Relaxed structures: GaAs0.25P0.75/In0.3125Al0.6875P on AlP0.75Sb0.25(001)

Each layer is strained to the substrate's lattice, and an alloy is one quasirandom cell.

Bulk GaAs0.25P0.75, strained in its (001) plane (4 As, 16 Ga and 12 P atoms), relaxed in r2SCAN+rVV10:
32
Lattice="7.9748 0 0 0 7.9748 0 0 0 10.7016" pbc="T T T"
Ga 3.991 4.044 0.693
Ga 7.971 4.036 0.701
Ga 4.034 7.919 0.657
Ga 7.928 7.927 0.67
P 2.001 4.011 2.015
P 5.974 4.008 2.019
As 2.001 7.956 2.016
P 5.972 7.953 2.022
Ga 2.039 2.041 3.344
Ga 5.936 1.996 3.315
Ga 1.997 5.938 3.398
Ga 5.978 5.977 3.367
P 3.993 2.002 4.694
As 7.969 2 4.693
P 3.992 5.973 4.693
P 7.97 5.973 4.691
Ga 3.995 3.998 6.021
Ga 0.001 7.921 6.043
Ga 3.986 7.965 6.007
Ga 7.969 4.039 6.051
P 2 4.007 7.348
P 5.977 4.005 7.345
P 2 7.954 7.346
P 5.975 7.954 7.344
Ga 1.993 1.992 8.627
Ga 5.982 1.999 8.616
Ga 2.001 5.981 8.707
Ga 5.974 5.972 8.691
As 3.994 2.001 10.025
As 7.968 1.999 10.026
P 3.996 5.974 10.019
P 7.966 5.976 10.021

Bulk In0.3125Al0.6875P, strained in its (001) plane (11 Al, 5 In and 16 P atoms), relaxed in r2SCAN+rVV10:
32
Lattice="7.9748 0 0 0 7.9748 0 0 0 11.0783" pbc="T T T"
In 0.006 4.022 0.696
Al 3.985 4.02 0.692
In 0.009 7.938 0.692
In 3.981 7.942 0.688
P 5.882 4.101 2.102
P 2.094 3.988 2.168
P 5.982 7.869 2.193
P 1.996 0.002 2.258
Al 2.01 2.011 3.544
In 5.967 2.017 3.544
Al 2.01 5.966 3.535
Al 5.967 5.964 3.538
P 3.999 5.98 4.874
P 7.965 5.966 4.851
P 0.098 2.002 4.961
P 3.888 1.995 4.985
Al 3.988 4.018 6.231
Al 7.973 4.015 6.228
Al 3.988 7.944 6.234
Al 7.973 7.942 6.231
P 1.994 4.098 7.503
P 2.003 7.866 7.527
P 5.967 0 7.588
P 5.979 3.986 7.564
In 2.014 2.009 8.923
Al 5.961 2.009 8.928
Al 2.009 5.966 8.924
Al 5.963 5.965 8.918
P 0.008 5.979 10.182
P 7.876 1.993 10.294
P 3.976 5.881 10.273
P 4.087 2.093 10.384

A superlattice of the two layers (15 Al, 6 As, 24 Ga, 9 In and 42 P atoms), relaxed in r2SCAN:
96
Lattice="7.9748 0 0 0 7.9748 0 0 0 32.673" pbc="T T T"
Ga 0.017 4.004 0.73
Ga 3.973 4.018 0.726
Ga 4.012 7.946 0.677
Ga 7.951 7.957 0.659
P 5.976 3.994 2.02
As 1.994 7.952 2.047
P 5.98 7.968 2.004
P 2.001 4.011 2.061
Ga 5.939 1.994 3.32
Ga 5.981 5.981 3.349
Ga 2.039 2.037 3.367
Ga 1.995 5.94 3.421
P 3.999 1.999 4.702
As 7.965 1.999 4.699
P 4.003 5.976 4.692
P 7.96 5.974 4.692
Ga 3.998 3.999 6.018
Ga 7.966 4.04 6.047
Ga 7.972 7.921 6.038
Ga 3.991 7.963 6.007
P 1.998 4.01 7.338
P 5.978 4.009 7.341
P 1.999 7.952 7.332
P 5.976 7.953 7.335
Ga 1.99 1.99 8.609
Ga 5.984 1.996 8.598
Ga 1.996 5.984 8.69
Ga 5.977 5.977 8.679
As 3.996 1.997 9.994
As 7.965 1.99 10.011
P 3.995 5.977 9.992
P 7.965 5.983 10.012
Ga 3.992 4.041 11.35
Ga 4.033 7.921 11.33
Ga 7.968 4.033 11.371
Ga 7.924 7.928 11.379
P 2.005 4.007 12.659
P 5.968 4.008 12.678
As 2.02 7.959 12.704
P 5.949 7.952 12.721
Ga 5.914 2.015 13.99
Ga 2.061 2.061 14.011
Ga 2.013 5.917 14.048
Ga 5.956 5.957 14.047
As 7.973 2.003 15.305
P 0.009 5.966 15.295
P 3.99 2.103 15.399
P 3.972 5.872 15.389
Al 3.971 4.004 16.847
In 3.958 7.965 16.82
In 0.015 4.033 16.887
In 0.032 7.924 16.861
P 5.87 4.086 18.248
P 2.102 3.988 18.341
P 5.971 7.88 18.316
P 2.007 0.001 18.429
Al 2.012 2.009 19.701
In 5.965 2.01 19.689
Al 2.019 5.967 19.692
Al 5.957 5.968 19.661
P 4.007 5.981 21.017
P 7.956 5.967 20.976
P 0.095 2.001 21.101
P 3.892 1.994 21.13
Al 3.992 4.018 22.363
Al 7.969 4.018 22.352
Al 3.991 7.943 22.366
Al 7.97 7.939 22.356
P 1.992 4.099 23.62
P 2.001 7.865 23.643
P 5.969 0 23.711
P 5.981 3.986 23.689
In 2.013 2.007 25.033
Al 5.963 2.008 25.042
Al 2.008 5.968 25.032
Al 5.965 5.966 25.03
P 0.01 5.982 26.285
P 7.876 1.99 26.402
P 3.975 5.885 26.372
P 4.087 2.09 26.49
In 0.009 4.024 27.867
Al 3.985 4.024 27.858
In 0.007 7.935 27.873
In 3.985 7.939 27.867
P 2.097 3.99 29.329
P 5.881 4.112 29.255
P 1.997 0.003 29.431
P 5.983 7.862 29.377
Al 2.014 2.017 30.7
In 5.965 2.034 30.687
Al 2.009 5.962 30.69
Al 5.968 5.95 30.711
P 0.003 5.949 32.011
P 3.986 5.968 32.027
P 0.092 2.022 32.084
P 3.897 2.008 32.121
